Relaxed structures from a DFT study of the reaction Si-H + H2O → Si-OH + H2 of one molecule with one Si-H bond in hydrogenated amorphous silicon carbonitride (SiCN:H) with 39% H (modelled as Si36N22C28H54)

They can include metastable forms, forms that only their symmetry keeps from distorting, and reference structures, such as a clean host or a free molecule. Many lattices were held, and may come from another functional. Learned potentials proposed many of the starting structures, and made any amorphous part.

A cell of the film after the reaction, with the volatile product taken out (28 C, 54 H, 22 N, 1 O and 36 Si atoms), relaxed in r2SCAN+rVV10:
141
Lattice="11.2505 -0.0813 -0.3651 -0.0861 11.3931 0.3412 -0.3669 0.3356 11.7494" pbc="T T T"
Si 6.982 0.356 -0.16
H 9.168 2.777 -0.023
C 9.447 3.839 -0.013
Si 10.914 8.003 0.047
H 3.497 0.779 0.142
H 5.957 1.365 0.22
H 0.106 5.847 0.22
Si 3.956 6.284 0.264
Si 2.473 8.643 0.276
Si 5.375 8.958 0.296
H 9.209 9.566 0.376
N 9.418 8.603 0.613
N 0.941 9.234 0.788
Si 8.102 7.473 0.855
H 9.544 4.153 1.027
N -0.068 6.444 1.029
N 2.567 7.065 0.956
N 3.865 9.387 1.088
H 5.984 5.143 1.2
C 5.125 5.667 1.637
C 6.56 8.312 1.57
H 8.792 11.126 1.627
C 7.713 11.268 1.765
H 9.605 6.176 1.97
H 7.705 0.74 2.094
Si 1.299 6.662 2.065
H 4.547 4.917 2.196
N 8.676 6.532 2.209
Si 0.876 9.518 2.479
H 9.275 9.313 2.722
Si 7.054 9.764 2.689
H -0.116 10.586 2.708
Si 5.691 7.063 2.775
H 10.961 4.556 2.93
Si 3.894 9.284 2.863
N 0.495 7.928 3.039
H 1.968 1.086 3.187
N 2.09 5.649 3.188
H 4.126 2.95 3.3
N 2.354 9.898 3.312
H 5.233 11.328 3.306
H 9.675 0.983 3.416
H 9.343 4.168 3.5
N 4.168 7.639 3.516
C 5.387 10.253 3.49
H 1.731 4.78 3.58
C 8.587 9.186 3.578
C 10.405 4.161 3.782
Si 8.541 7.321 3.781
H 10.694 3.117 3.919
N 6.859 6.949 4.082
C 1.823 0.877 4.252
H 5.261 2.014 4.301
C 4.401 2.697 4.332
C 9.326 0.611 4.385
Si 3.02 6.582 4.355
H 8.268 0.884 4.491
H 0.821 1.241 4.508
H 6.033 4.867 4.51
H 5.417 10.123 4.582
Si 0.278 7.958 4.752
Si 9.486 10.153 4.867
Si 1.758 10.471 4.853
H 6.473 6.919 5.021
C 9.981 6.948 5.041
H 9.867 1.136 5.18
Si 2.951 1.952 5.215
C 0.048 9.791 5.249
Si 4.939 4.239 5.261
N 1.869 7.464 5.32
Si 10.482 5.165 5.354
N 1.875 3.261 5.46
N 3.614 5.386 5.486
H 0.953 2.917 5.72
H 8.243 4.51 6.045
Si 2.28 4.614 6.409
C 9.24 4.447 6.506
H 7.873 9.253 6.497
C 8.953 9.478 6.543
C 2.396 9.978 6.536
N 0.719 5.254 6.639
H 6.378 2.935 6.686
H 9.457 3.384 6.698
H 4.991 10.697 6.651
N 3.51 1.342 6.781
Si 9.854 7.819 6.767
C 5.551 3.626 6.93
Si 2.08 8.077 6.915
H 6.741 6.011 6.996
Si 0.59 9.982 7.069
Si 3.688 10.988 7.328
H 0.642 5.945 7.391
O 8.931 0.748 7.537
H 7.976 0.89 7.478
H 4.224 7.45 7.563
C 0.391 8.216 7.73
Si 4.181 2.667 7.771
H 6.369 8.349 7.887
Si 6.319 4.975 7.996
Si 9.284 10.547 8.031
C 2.99 4.128 8.061
N 8.984 7.01 8.075
C 3.281 7.414 8.131
Si 9.213 5.264 8.172
H 6.348 11.145 8.379
H 2.107 3.781 8.624
C -0.108 10.664 8.666
N 6.007 8.56 8.818
H 10.502 4.982 8.878
H 6.002 1.765 8.977
H 7.973 3.408 9.025
C 7.786 4.493 9.048
Si 3.561 5.678 8.995
N 3.775 10.439 8.974
N 5.297 5.798 9.127
H 0.203 11.624 9.091
C 4.939 1.843 9.239
Si 0.413 8.951 9.448
Si 6.579 10.107 9.422
Si 3.467 8.736 9.483
C 8.392 9.766 9.465
Si 8.824 7.913 9.596
Si 5.892 7.229 9.947
H 4.894 2.541 10.085
N 10.492 8.12 10.108
Si 4.199 11.6 10.208
N 1.935 8.929 10.295
H 8.903 10.251 10.304
H 2.426 1.672 10.364
H 7.593 1.362 10.681
Si 7.705 5.058 10.826
H 1.851 5.373 10.799
C 2.949 5.388 10.752
C 7.6 6.973 10.82
C 2.824 0.793 10.89
C 4.481 7.928 10.919
H 3.283 4.358 10.952
C 5.683 10.701 10.998
H 10.055 4.252 11.246
H 1.915 11.48 11.341
H 6.458 4.551 11.461

A cell of the film with the gas or its products, at a minimum along the reaction's path (28 C, 56 H, 22 N, 1 O and 36 Si atoms), relaxed in r2SCAN+rVV10:
143
Lattice="11.5693 0.2679 -0.4327 0.2692 11.4984 0.0281 -0.4302 0.0328 11.6362" pbc="T T T"
C 7.825 11.057 0.008
Si 8.77 0.976 0.208
H 8.221 3.388 0.171
C 5.323 6.89 0.215
N 4.913 2.975 0.289
H 0.349 3.452 0.458
H 0.436 5.349 0.484
H 11.369 8.45 0.619
H 3.515 9.729 0.6
C 0.136 2.408 0.67
Si 3.367 3.668 0.842
C 7.966 2.584 0.881
H 10.971 2.699 1.04
Si 3.626 6.778 0.976
H 6.099 6.788 0.981
C 0.683 8.832 1.022
H 4.734 10.809 0.973
C 5.003 0.244 1.134
Si 1.718 1.501 1.084
Si 0.303 10.661 1.09
C 10.121 0.282 1.448
Si 6.227 3.068 1.453
Si 6.927 11.01 1.714
N 1.737 11.411 1.738
H 10.662 1.177 1.785
H 8.535 2.837 1.794
H 6.384 4.5 1.831
C 3.314 5.184 1.86
C 2.854 2.395 2.167
H 4.016 8.9 2.207
H 11.517 6.846 2.318
C 3.419 7.998 2.391
Si 4.261 1.233 2.502
H 4.23 5.035 2.459
Si 1.607 8.418 2.605
N 6.225 9.762 2.747
N 7.74 0.346 2.858
N 5.672 2.196 2.873
H 6.813 8.971 3.014
Si 9.636 11.244 3.122
H 9.586 9.756 3.192
Si 2.071 5.451 3.332
C 0.863 6.864 3.278
Si 2.066 11.302 3.418
H 5.581 6.728 3.574
N 1.407 9.747 3.715
Si 2.036 2.627 3.807
N 1.088 4.078 3.811
C 3.868 11.557 3.834
Si 6.823 1.405 3.893
Si 4.245 7.29 3.949
N 0.986 1.232 4.034
Si 5.285 10.342 4.146
H 7.267 3.581 4.171
H 0.588 6.995 4.335
N 7.678 2.728 4.551
H 10.713 5.685 4.6
N 3.289 5.877 4.552
H 1.142 9.458 4.644
N 10.489 11.692 4.69
Si 11.326 1.547 4.8
N 10.45 3.054 4.824
H 5.396 4.374 4.845
C 5.86 0.344 5.064
H 9.511 8.601 5.149
C 4.673 8.776 5.071
Si -0.064 4.182 5.153
C 3.177 2.739 5.341
Si 4.112 1.028 5.366
Si 4.024 4.497 5.404
H 8.484 5.548 5.462
H 3.773 9.079 5.629
Si 8.906 3.086 5.689
H 5.402 8.434 5.822
H 8.303 9.686 5.858
H 6.459 0.179 5.967
C 9.308 9.268 5.993
H 1.494 10.109 6.134
Si 10.618 10.592 6.127
H 0.761 8.485 6.213
C 8.574 4.829 6.284
N 0.897 4.173 6.596
N 0.69 1.408 6.699
H 1.458 5.018 6.729
C 0.756 9.488 6.663
Si 1.862 2.737 6.774
H 7.612 4.795 6.814
N 3.758 0.244 6.851
H 9.305 8.661 6.904
H 4.426 10.803 6.899
H 9.345 5.186 6.976
N 8.477 2.054 7.074
N 4.075 4.893 7.083
H 7.506 2.375 7.204
H 4.469 5.803 7.326
H 7.096 6.731 7.573
O 6.261 7.189 7.742
C 10.588 11.463 7.817
H 5.462 2.795 7.866
H 7.15 10.943 7.858
H 2.85 8.61 8.216
Si 0.289 0.802 8.253
Si 8.766 0.882 8.319
Si 4.303 3.662 8.273
Si 1.63 9.465 8.313
Si 3.252 0.738 8.402
C 2.777 2.576 8.383
H 6.404 7.713 8.545
H 0.687 6.036 8.621
N 7.71 11.286 8.635
H 11.199 4.971 8.688
C 2.007 11.227 8.799
H 10.815 6.658 9.136
H 9.235 8.587 9.068
H 5.534 1.057 9.231
Si 10.869 10.317 9.341
N 0.145 2.131 9.43
C 0.054 5.664 9.431
H 4.663 4.309 9.551
N 0.577 8.848 9.58
C 4.623 0.656 9.681
H 6.621 9.235 9.77
C 9.364 9.324 9.877
H 5.109 11.094 9.914
H 8.464 2.615 9.983
Si 1.744 2.659 9.954
Si 7.741 10.201 10.023
C 8.949 1.631 10.076
Si 10.752 1.797 10.342
H 3.531 9.423 10.544
Si 1.864 11.229 10.629
H 9.629 8.749 10.77
N 1.96 4.036 11.019
Si 1.008 5.493 11.01
C 0 11.253 10.992
H 5.035 6.133 11.104
Si 1.324 8.481 11.142
C 2.266 1.342 11.161
C 2.712 9.69 11.222
H 6.568 11.64 11.169
Si 4.103 1.359 11.34
N 1.96 6.893 11.35
H 5.031 7.891 11.358

A cell of the film with the gas or its products, at a minimum along the reaction's path (28 C, 56 H, 22 N, 1 O and 36 Si atoms), relaxed in r2SCAN+rVV10:
143
Lattice="11.5693 0.2679 -0.4327 0.2692 11.4984 0.0281 -0.4302 0.0328 11.6362" pbc="T T T"
C 7.863 11.059 0.014
Si 8.806 0.974 0.213
H 8.26 3.387 0.181
C 5.354 6.871 0.211
N 4.948 2.959 0.287
H 0.39 3.439 0.458
H 0.47 5.34 0.471
H 11.402 8.436 0.617
H 3.549 9.714 0.593
C 0.173 2.396 0.67
Si 3.402 3.651 0.839
C 8.004 2.582 0.888
H 11.007 2.689 1.04
Si 3.655 6.764 0.975
H 6.135 6.766 0.972
C 0.716 8.818 1.021
H 4.769 10.793 0.977
C 5.036 0.229 1.134
Si 1.752 1.485 1.083
Si 0.335 10.649 1.091
C 10.157 0.275 1.451
Si 6.26 3.057 1.454
Si 6.964 11.003 1.713
N 1.773 11.394 1.736
H 10.702 1.166 1.791
H 8.568 2.833 1.805
H 6.408 4.49 1.831
C 3.347 5.169 1.856
C 2.889 2.38 2.165
H 4.049 8.886 2.206
H 11.551 6.828 2.312
C 3.452 7.984 2.389
Si 4.296 1.218 2.501
H 4.264 5.021 2.454
Si 1.639 8.402 2.604
N 6.264 9.749 2.744
N 7.774 0.338 2.861
N 5.705 2.183 2.872
H 6.863 8.968 3.017
Si 9.669 11.233 3.122
H 9.618 9.745 3.187
Si 2.104 5.433 3.33
C 0.896 6.846 3.274
Si 2.101 11.285 3.416
H 5.613 6.707 3.561
N 1.442 9.73 3.714
Si 2.07 2.608 3.803
N 1.124 4.06 3.806
C 3.903 11.538 3.832
Si 6.857 1.396 3.895
Si 4.281 7.27 3.945
N 1.02 1.213 4.031
Si 5.324 10.328 4.142
H 7.284 3.573 4.19
H 0.619 6.977 4.33
N 3.322 5.86 4.55
N 7.709 2.721 4.555
H 10.755 5.671 4.589
H 1.151 9.446 4.637
N 10.521 11.678 4.689
Si 11.358 1.532 4.796
N 10.484 3.036 4.816
H 5.425 4.351 4.826
C 5.894 0.33 5.063
Si -0.031 4.164 5.147
C 4.721 8.755 5.067
H 9.515 8.597 5.154
C 3.209 2.717 5.337
Si 4.145 1.009 5.365
Si 4.059 4.474 5.399
H 8.567 5.544 5.45
H 3.831 9.058 5.641
Si 8.941 3.083 5.69
H 5.462 8.414 5.807
H 8.317 9.717 5.822
C 9.308 9.277 5.987
H 6.762 11.668 5.995
H 1.509 10.081 6.127
Si 10.634 10.583 6.128
H 0.768 8.46 6.22
C 8.649 4.829 6.275
N 0.932 4.155 6.589
N 0.723 1.389 6.696
H 1.495 4.999 6.717
C 0.769 9.468 6.661
Si 1.895 2.72 6.77
H 7.706 4.861 6.835
N 3.801 0.222 6.853
H 9.448 5.173 6.942
H 9.264 8.677 6.902
H 4.53 10.81 6.917
N 8.512 2.049 7.078
N 4.11 4.859 7.075
H 7.548 2.386 7.216
H 4.463 5.782 7.351
C 10.615 11.452 7.819
H 5.493 2.76 7.861
H 7.201 10.916 7.861
O 5.202 7.408 8.2
H 2.842 8.593 8.206
Si 0.315 0.791 8.251
Si 8.793 0.877 8.323
Si 4.338 3.632 8.263
Si 1.628 9.463 8.312
Si 3.283 0.718 8.4
C 2.809 2.553 8.38
H 4.362 7.865 8.376
H 0.746 6.02 8.61
N 7.74 11.281 8.642
H 11.25 4.96 8.667
C 2.034 11.211 8.796
H 10.865 6.645 9.109
H 5.617 7.308 9.068
H 9.253 8.574 9.082
H 5.564 1.031 9.228
Si 10.888 10.307 9.346
N 0.177 2.118 9.429
C 0.104 5.651 9.415
H 4.7 4.285 9.538
N 0.598 8.835 9.582
C 4.652 0.633 9.681
H 6.645 9.237 9.794
C 9.389 9.315 9.885
H 5.141 11.073 9.918
Si 1.779 2.643 9.95
H 8.503 2.614 9.987
Si 7.766 10.192 10.032
C 8.982 1.627 10.079
Si 10.785 1.787 10.342
H 3.563 9.417 10.538
Si 1.893 11.217 10.627
H 9.656 8.744 10.78
N 1.997 4.022 11.014
Si 1.045 5.479 10.999
C 0.031 11.241 10.993
H 5.055 6.104 11.107
Si 1.353 8.468 11.142
C 2.299 1.326 11.159
C 2.742 9.676 11.217
H 6.607 11.641 11.172
Si 4.136 1.342 11.339
N 1.997 6.881 11.341
H 5.066 7.875 11.357

A cell of the film with the gas or its products, at a minimum along the reaction's path (28 C, 56 H, 22 N, 1 O and 36 Si atoms), relaxed in r2SCAN+rVV10:
143
Lattice="11.5693 0.2679 -0.4327 0.2692 11.4984 0.0281 -0.4302 0.0328 11.6362" pbc="T T T"
C 7.803 11.057 0.135
Si 8.744 0.975 0.336
H 8.196 3.393 0.295
C 5.29 6.866 0.315
N 4.889 2.986 0.412
H 0.325 3.45 0.586
H 0.404 5.351 0.607
H 3.496 9.731 0.727
C 0.113 2.405 0.798
H 11.354 8.445 0.753
C 7.941 2.591 1.007
Si 3.333 3.663 0.959
Si 3.602 6.774 1.095
H 6.077 6.892 1.075
H 4.718 10.821 1.096
Si 1.694 1.497 1.211
H 10.948 2.695 1.169
H 8.484 7.868 1.167
C 0.667 8.829 1.154
Si 0.279 10.658 1.219
C 4.987 0.255 1.258
C 10.097 0.282 1.576
Si 6.201 3.063 1.576
H 8.728 7.611 1.824
Si 6.909 11.004 1.839
H 10.64 1.176 1.915
H 8.51 2.844 1.921
N 1.715 11.408 1.866
H 6.361 4.505 1.959
C 3.278 5.179 1.973
C 2.832 2.394 2.292
H 4.008 8.889 2.332
H 11.501 6.85 2.46
C 3.412 7.986 2.521
Si 4.239 1.235 2.627
H 4.185 5 2.574
Si 1.598 8.415 2.734
N 6.2 9.77 2.874
N 7.716 0.353 2.981
N 5.646 2.208 3.001
H 6.631 8.859 3.029
H 5.951 5.936 3.34
H 9.559 9.758 3.325
Si 9.61 11.243 3.251
C 0.852 6.865 3.414
Si 2.052 5.448 3.453
Si 2.049 11.301 3.544
O 5.804 6.792 3.765
N 1.402 9.742 3.845
Si 2.014 2.623 3.932
N 1.072 4.078 3.935
Si 6.801 1.409 4.017
C 3.849 11.558 3.96
Si 4.248 7.289 4.075
N 0.965 1.228 4.16
H 7.228 3.584 4.326
Si 5.271 10.344 4.266
H 0.585 6.998 4.472
N 7.657 2.729 4.68
H 10.693 5.684 4.707
N 3.303 5.868 4.653
H 1.129 9.454 4.772
N 10.466 11.691 4.817
Si 11.302 1.544 4.924
N 10.428 3.049 4.938
H 5.385 4.322 5.029
C 5.838 0.346 5.186
C 4.652 8.775 5.194
Si -0.091 4.179 5.27
H 9.472 8.602 5.279
Si 4.091 1.027 5.491
C 3.152 2.735 5.468
Si 3.999 4.485 5.532
H 8.503 5.557 5.58
Si 8.888 3.093 5.817
H 3.761 9.08 5.76
H 5.403 8.438 5.926
H 8.274 9.717 5.947
H 6.444 0.184 6.086
C 9.267 9.281 6.113
H 0.729 8.482 6.342
H 1.462 10.107 6.26
Si 10.588 10.591 6.254
C 8.591 4.838 6.401
N 0.865 4.169 6.717
N 0.665 1.405 6.825
C 0.727 9.486 6.791
Si 1.832 2.736 6.899
H 1.42 5.016 6.856
N 3.742 0.248 6.98
H 7.65 4.865 6.965
H 9.228 8.682 7.029
H 4.436 10.819 7.038
H 9.39 5.182 7.069
N 8.462 2.062 7.206
N 3.994 4.902 7.207
H 7.502 2.408 7.353
H 4.134 5.874 7.465
C 10.563 11.461 7.944
H 5.426 2.862 7.998
H 7.128 10.951 7.985
H 2.822 8.608 8.338
Si 0.261 0.799 8.379
Si 8.742 0.884 8.447
Si 4.246 3.689 8.413
Si 1.601 9.466 8.44
Si 3.227 0.741 8.529
C 2.744 2.576 8.511
H 0.662 6.039 8.745
H 11.174 4.972 8.807
N 7.687 11.291 8.764
C 1.984 11.227 8.926
H 9.211 8.575 9.216
H 10.785 6.656 9.253
H 5.51 1.076 9.351
Si 10.841 10.315 9.469
N 0.114 2.128 9.556
C 0.027 5.665 9.553
H 4.579 4.36 9.685
N 0.554 8.848 9.709
C 4.602 0.668 9.803
H 6.595 9.234 9.893
C 9.341 9.327 10.01
H 5.098 11.108 10.034
H 8.446 2.619 10.113
Si 1.711 2.655 10.079
Si 7.711 10.193 10.147
C 8.924 1.631 10.206
Si 10.726 1.794 10.471
H 3.512 9.426 10.673
Si 1.841 11.228 10.756
H 9.609 8.766 10.912
N 1.927 4.035 11.139
Si 0.976 5.494 11.133
C -0.022 11.25 11.121
C 2.244 1.343 11.288
H 5.03 6.032 11.3
H 4.957 7.802 11.339
Si 1.302 8.482 11.27
H 6.545 11.639 11.296
C 2.692 9.69 11.35
Si 4.081 1.365 11.464
N 1.933 6.891 11.474

A cell of the film after the reaction, with the volatile product taken out (28 C, 54 H, 22 N, 1 O and 36 Si atoms), relaxed in r2SCAN+rVV10:
141
Lattice="11.5693 0.2679 -0.4327 0.2692 11.4984 0.0281 -0.4302 0.0328 11.6362" pbc="T T T"
C 7.803 11.057 0.135
Si 8.744 0.975 0.336
H 8.198 3.393 0.298
C 5.295 6.872 0.316
N 4.889 2.985 0.412
H 0.326 3.45 0.586
H 0.41 5.35 0.609
H 3.497 9.731 0.727
C 0.114 2.405 0.799
H 11.357 8.443 0.751
C 7.942 2.591 1.008
Si 3.334 3.662 0.959
Si 3.605 6.774 1.096
H 6.085 6.894 1.074
H 4.717 10.82 1.097
Si 1.694 1.496 1.212
H 10.949 2.695 1.169
C 0.669 8.828 1.154
Si 0.28 10.658 1.219
C 4.987 0.254 1.258
C 10.097 0.281 1.576
Si 6.201 3.063 1.577
Si 6.909 11.004 1.839
H 10.64 1.175 1.915
H 8.51 2.842 1.923
N 1.715 11.408 1.866
H 6.36 4.504 1.961
C 3.28 5.179 1.973
C 2.832 2.394 2.292
H 4.008 8.889 2.333
H 11.501 6.85 2.461
C 3.413 7.987 2.522
Si 4.239 1.234 2.628
H 4.186 4.999 2.575
Si 1.598 8.415 2.735
N 6.199 9.77 2.874
N 7.715 0.353 2.981
N 5.646 2.207 3.002
H 6.631 8.86 3.036
Si 9.608 11.242 3.249
H 5.95 5.937 3.329
H 9.554 9.755 3.317
C 0.852 6.864 3.414
Si 2.053 5.448 3.453
Si 2.049 11.3 3.545
O 5.804 6.79 3.761
N 1.401 9.742 3.845
Si 2.014 2.622 3.932
N 1.072 4.077 3.935
Si 6.801 1.409 4.017
C 3.849 11.558 3.961
Si 4.249 7.288 4.075
N 0.965 1.228 4.16
H 7.229 3.584 4.325
Si 5.271 10.344 4.267
H 0.585 6.997 4.472
N 7.656 2.73 4.68
H 10.693 5.683 4.707
N 3.303 5.868 4.654
H 1.126 9.454 4.772
N 10.465 11.689 4.816
Si 11.301 1.543 4.924
N 10.428 3.048 4.938
H 5.385 4.322 5.032
C 5.838 0.346 5.187
C 4.654 8.774 5.194
Si -0.091 4.179 5.27
H 9.471 8.6 5.281
Si 4.09 1.026 5.492
C 3.152 2.734 5.468
Si 3.997 4.485 5.533
H 8.494 5.556 5.569
Si 8.888 3.095 5.816
H 3.762 9.076 5.761
H 5.405 8.437 5.926
H 8.273 9.715 5.949
H 6.444 0.184 6.087
C 9.267 9.28 6.114
H 0.729 8.481 6.342
H 1.462 10.106 6.26
Si 10.587 10.589 6.255
C 8.586 4.842 6.394
N 0.864 4.168 6.718
N 0.664 1.403 6.825
C 0.726 9.485 6.792
Si 1.831 2.735 6.9
H 1.419 5.015 6.858
N 3.741 0.246 6.98
H 7.645 4.867 6.958
H 9.228 8.681 7.03
H 4.436 10.818 7.038
H 9.383 5.195 7.059
N 8.463 2.065 7.207
N 3.99 4.902 7.208
H 7.502 2.408 7.351
H 4.13 5.874 7.466
C 10.563 11.461 7.945
H 5.425 2.863 7.998
H 7.127 10.955 7.985
H 2.821 8.607 8.339
Si 0.261 0.798 8.38
Si 8.742 0.886 8.447
Si 4.245 3.689 8.413
Si 1.601 9.465 8.44
Si 3.227 0.74 8.529
C 2.743 2.575 8.511
H 0.664 6.04 8.745
H 11.177 4.973 8.807
N 7.687 11.294 8.763
C 1.984 11.225 8.926
H 9.21 8.575 9.216
H 10.788 6.656 9.254
H 5.509 1.076 9.352
Si 10.841 10.315 9.47
N 0.115 2.126 9.557
C 0.03 5.666 9.554
H 4.577 4.359 9.686
N 0.554 8.847 9.709
C 4.602 0.668 9.804
H 6.592 9.239 9.887
C 9.339 9.327 10.01
H 5.099 11.108 10.034
H 8.447 2.62 10.113
Si 1.711 2.654 10.079
Si 7.709 10.195 10.145
C 8.925 1.632 10.207
Si 10.727 1.793 10.472
H 3.513 9.428 10.672
Si 1.841 11.228 10.756
H 9.601 8.766 10.913
N 1.928 4.034 11.139
Si 0.979 5.494 11.133
C -0.022 11.249 11.122
C 2.244 1.342 11.288
H 5.034 6.044 11.295
H 4.959 7.813 11.347
Si 1.304 8.482 11.27
C 2.693 9.69 11.35
H 6.545 11.639 11.297
Si 4.082 1.364 11.464
N 1.937 6.891 11.473

A cell of the film after the reaction, with the volatile product taken out (28 C, 54 H, 22 N, 1 O and 36 Si atoms), relaxed in r2SCAN+rVV10:
141
Lattice="11.5693 0.2679 -0.4327 0.2692 11.4984 0.0281 -0.4302 0.0328 11.6362" pbc="T T T"
Si 4.548 1.312 -0.154
C 7.838 11.037 0.152
H 8.234 3.373 0.318
C 5.329 6.858 0.336
Si 8.78 0.955 0.355
N 4.926 2.966 0.431
H 0.365 3.431 0.603
H 0.42 5.334 0.573
H 3.534 9.711 0.746
C 0.152 2.387 0.817
H 11.392 8.424 0.769
C 7.978 2.571 1.028
Si 3.37 3.643 0.977
Si 3.64 6.755 1.115
H 6.12 6.85 1.093
H 4.753 10.8 1.115
Si 1.731 1.476 1.23
H 10.987 2.678 1.188
C 0.704 8.809 1.173
Si 0.316 10.639 1.238
C 5.022 0.234 1.276
C 10.133 0.262 1.595
Si 6.237 3.042 1.596
H 10.675 1.157 1.934
H 8.546 2.821 1.943
Si 6.944 10.983 1.856
N 1.751 11.388 1.885
H 6.397 4.483 1.982
C 3.317 5.159 1.992
C 2.868 2.374 2.31
H 4.042 8.869 2.353
H 11.536 6.828 2.478
C 3.447 7.966 2.541
Si 4.275 1.214 2.646
H 4.223 4.978 2.595
Si 1.633 8.394 2.754
N 6.233 9.749 2.891
N 7.751 0.33 2.999
N 5.682 2.185 3.02
H 6.671 8.842 3.056
H 5.982 5.918 3.345
H 9.591 9.735 3.336
Si 9.645 11.221 3.268
C 0.887 6.843 3.432
Si 2.088 5.427 3.472
Si 2.084 11.28 3.564
O 5.838 6.769 3.78
Si 2.049 2.602 3.95
N 1.436 9.722 3.864
Si 6.837 1.386 4.036
N 1.107 4.057 3.952
C 3.884 11.537 3.978
Si 4.283 7.268 4.094
N 1 1.208 4.178
H 7.275 3.559 4.332
Si 5.306 10.322 4.285
H 0.62 6.976 4.49
N 7.694 2.705 4.697
H 10.729 5.662 4.721
N 3.338 5.847 4.673
H 1.157 9.435 4.79
N 10.502 11.668 4.835
Si 11.337 1.523 4.942
N 10.464 3.029 4.955
H 5.42 4.302 5.049
C 5.874 0.324 5.205
C 4.69 8.753 5.213
Si -0.054 4.159 5.287
H 9.511 8.576 5.303
Si 4.126 1.006 5.51
C 3.188 2.713 5.486
Si 4.033 4.465 5.551
H 8.494 5.524 5.553
Si 8.924 3.076 5.833
H 3.799 9.056 5.781
H 5.442 8.416 5.944
H 8.311 9.694 5.964
C 9.304 9.259 6.133
H 6.749 11.661 6.133
H 1.5 10.08 6.278
Si 10.624 10.569 6.274
C 8.613 4.828 6.391
H 0.764 8.456 6.368
N 0.899 4.145 6.734
N 0.7 1.383 6.843
C 0.762 9.462 6.812
Si 1.868 2.714 6.916
H 1.448 4.994 6.882
N 3.779 0.227 6.999
H 7.682 4.853 6.971
H 9.415 5.207 7.033
H 9.263 8.664 7.052
H 4.476 10.799 7.058
N 8.505 2.057 7.232
N 4.027 4.882 7.226
H 7.555 2.419 7.395
H 4.166 5.854 7.484
H 5.461 2.842 8.015
H 7.162 10.941 8.002
C 10.599 11.442 7.963
Si 0.298 0.779 8.398
Si 4.281 3.668 8.431
H 2.857 8.588 8.36
Si 3.263 0.721 8.547
Si 8.78 0.869 8.466
C 2.779 2.556 8.529
Si 1.638 9.447 8.46
H 11.278 4.972 8.746
H 0.788 6.044 8.743
N 7.724 11.277 8.78
C 2.02 11.207 8.944
H 10.878 6.652 9.199
H 9.247 8.556 9.234
H 5.546 1.056 9.37
C 0.121 5.659 9.521
Si 10.877 10.296 9.489
N 0.153 2.106 9.577
H 4.615 4.338 9.704
N 0.591 8.83 9.729
C 4.638 0.648 9.822
H 6.628 9.221 9.902
C 9.375 9.309 10.028
Si 1.749 2.634 10.098
H 8.485 2.601 10.134
H 5.135 11.088 10.051
C 8.962 1.613 10.226
Si 7.745 10.177 10.161
Si 10.763 1.775 10.491
H 3.548 9.407 10.69
Si 1.878 11.209 10.775
H 9.636 8.748 10.932
Si 1.021 5.477 11.127
C 0.015 11.231 11.141
N 1.967 4.015 11.156
C 2.281 1.323 11.306
H 5.061 6.049 11.289
Si 1.339 8.463 11.29
H 6.581 11.62 11.315
H 5.003 7.816 11.395
C 2.729 9.671 11.369
N 1.972 6.872 11.494
